Relaxed surfaces of AlMgNbWN4 (P3m1)

Miller indices refer to the conventional cell with roughly a = 2.9 Å, c = 10.4 Å. A slab's termination, or an adsorbate's site, needn't be the most stable one. Unless it was free, the lattice is the bulk crystal's, which may come from another functional.

A (10-10) slab (5 Al, 5 Mg, 20 N, 5 Nb and 5 W atoms), relaxed in r2SCAN with the first 18 atoms held:
40
Lattice="2.9206 0 0 0 10.4739 0 0 0 28.2699" pbc="T T F"
Al 0 0.116 11.606
Mg 0 5.174 11.606
N 1.46 1.071 12.449
N 1.46 3.949 12.449
W 1.46 7.919 12.449
Nb 0 2.607 13.292
N 0 6.651 13.292
N 0 9.266 13.292
Al 1.46 0.116 14.135
Mg 1.46 5.174 14.135
N 0 1.071 14.978
N 0 3.949 14.978
W 0 7.919 14.978
Nb 1.46 2.607 15.821
N 1.46 6.651 15.821
N 1.46 9.266 15.821
Al 0 0.116 16.664
Mg 0 5.174 16.664
W 1.46 7.995 7.586
N 0 6.679 8.266
N 0 9.332 8.362
Mg 1.46 5.241 9.046
Al 1.46 10.469 9.225
N 0 3.961 9.841
N 0 1.081 9.91
W 0 7.906 9.986
Nb 1.46 2.669 10.661
N 1.46 6.631 10.801
N 1.46 9.275 10.825
N 1.46 1.153 17.482
N 1.46 3.924 17.544
W 1.46 7.879 17.536
N 0 6.638 18.34
N 0 9.342 18.25
Nb 0 2.6 18.354
Al 1.46 0.054 19.082
Mg 1.46 5.219 19.246
N 0 1.048 20.02
N 0 3.862 20.186
Nb 1.46 2.485 20.79

A (11-20) slab (8 Al, 8 Mg, 32 N, 8 Nb and 8 W atoms), relaxed in r2SCAN:
64
Lattice="5.0587 0 0 0 10.4739 0 0 0 25.0023" pbc="T T F"
Nb 0.371 2.672 7.305
N 4.111 3.984 7.255
Mg 2.5 5.382 7.355
N 0.828 6.676 7.415
Al 2.608 10.309 7.427
N 4.114 1.147 7.463
W 4.503 7.978 7.593
N 0.9 9.323 7.569
N 1.617 3.863 8.586
Al 0.029 0.099 8.741
Mg 5.043 5.246 8.743
N 1.689 1.121 8.801
Nb 3.273 2.598 8.817
N 3.421 6.628 8.891
W 1.814 7.915 8.863
N 3.422 9.292 9.001
N 4.176 3.907 10.245
Al 2.533 0.065 10.301
N 4.213 1.121 10.306
Nb 0.8 2.595 10.275
Mg 2.521 5.213 10.303
N 0.894 6.619 10.328
W 4.268 7.894 10.355
N 0.908 9.268 10.38
N 1.66 3.92 11.736
Al 0.019 0.061 11.753
N 1.686 1.1 11.76
Nb 3.35 2.594 11.766
Mg 5.053 5.182 11.757
N 3.412 6.61 11.788
W 1.74 7.892 11.775
N 3.424 9.264 11.799
Al 2.548 0.061 13.249
N 4.216 1.1 13.242
Nb 0.821 2.594 13.236
Mg 2.524 5.182 13.245
N 0.883 6.61 13.214
W 4.269 7.892 13.227
N 0.895 9.264 13.203
N 4.189 3.92 13.266
W 1.738 7.894 14.648
N 3.438 9.268 14.622
Al 0.004 0.065 14.702
N 1.684 1.121 14.696
Nb 3.33 2.595 14.727
Mg 5.05 5.213 14.699
N 3.424 6.619 14.675
N 1.647 3.907 14.757
N 0.893 9.292 16.001
N 0.891 6.628 16.112
W 4.344 7.915 16.139
N 4.218 1.121 16.201
Nb 0.744 2.598 16.186
Al 2.558 0.099 16.261
Mg 2.513 5.246 16.259
N 4.146 3.863 16.417
W 1.973 7.978 17.409
N 3.43 9.323 17.433
N 1.584 1.147 17.539
Mg 5.029 5.382 17.647
N 3.358 6.676 17.587
Al 0.079 10.309 17.575
Nb 2.9 2.672 17.697
N 1.581 3.984 17.748

A (0001) slab (2 Al, 2 Mg, 8 N, 2 Nb and 2 W atoms), relaxed in r2SCAN with the first 6 atoms held:
16
Lattice="2.9206 0 0 0 5.0587 0 0 0 25.2539" pbc="T T F"
N 1.46 0.843 11.482
N 0 3.372 11.482
Al 0 0 12.806
Al 1.46 2.529 12.806
N 0 1.686 13.76
N 1.46 4.216 13.76
Mg 0 5.019 7.637
N 1.46 0.807 8.865
N 0 3.397 8.919
W 0 1.703 10.095
W 1.46 4.206 10.155
Nb 1.46 0.818 15.346
Nb 0 3.391 15.286
N 1.46 4.158 16.497
N 0 1.696 16.609
Mg 1.46 2.538 17.74

A (01-11) slab (5 Al, 5 Mg, 20 N, 5 Nb and 5 W atoms), relaxed in r2SCAN with the first 13 atoms held:
40
Lattice="2.9206 0 0 -1.4603 10.775 0 0 0 26.8564" pbc="T T F"
N 0 1.832 11.632
Nb 1.46 3.524 12.09
Mg 0 6.217 12.307
W 1.46 9.083 12.483
N 0 10.591 12.986
N 1.46 5.224 13.415
Al 0 1.301 13.495
N 0 8.048 13.6
N 1.46 2.426 14.09
Nb 0 4.118 14.549
Mg 1.46 6.811 14.766
W 0 9.677 14.941
N 0 0.409 15.445
Mg 0 5.177 7.403
W 1.46 7.936 7.733
N 0 9.445 8.167
N 1.46 4.047 8.382
Al 1.46 10.769 8.747
N 0 6.859 8.8
N 1.46 1.223 9.154
Nb 0 2.958 9.493
Mg 1.46 5.643 9.844
W 0 8.481 10.09
N 1.46 10.003 10.582
N 0 4.567 10.917
Al 1.46 0.706 11.053
N 1.46 7.43 11.192
Al 1.46 1.813 15.957
N 0 5.801 15.958
N 1.46 8.624 16.047
N 0 3.082 16.492
Nb 1.46 4.665 17.017
W 1.46 10.207 17.416
Mg 0 7.419 17.496
N 1.46 1.067 17.777
Al 0 2.344 18.293
N 0 9.294 18.336
N 1.46 6.222 18.59
N 1.46 3.526 19.009
Nb 0 5.052 19.441
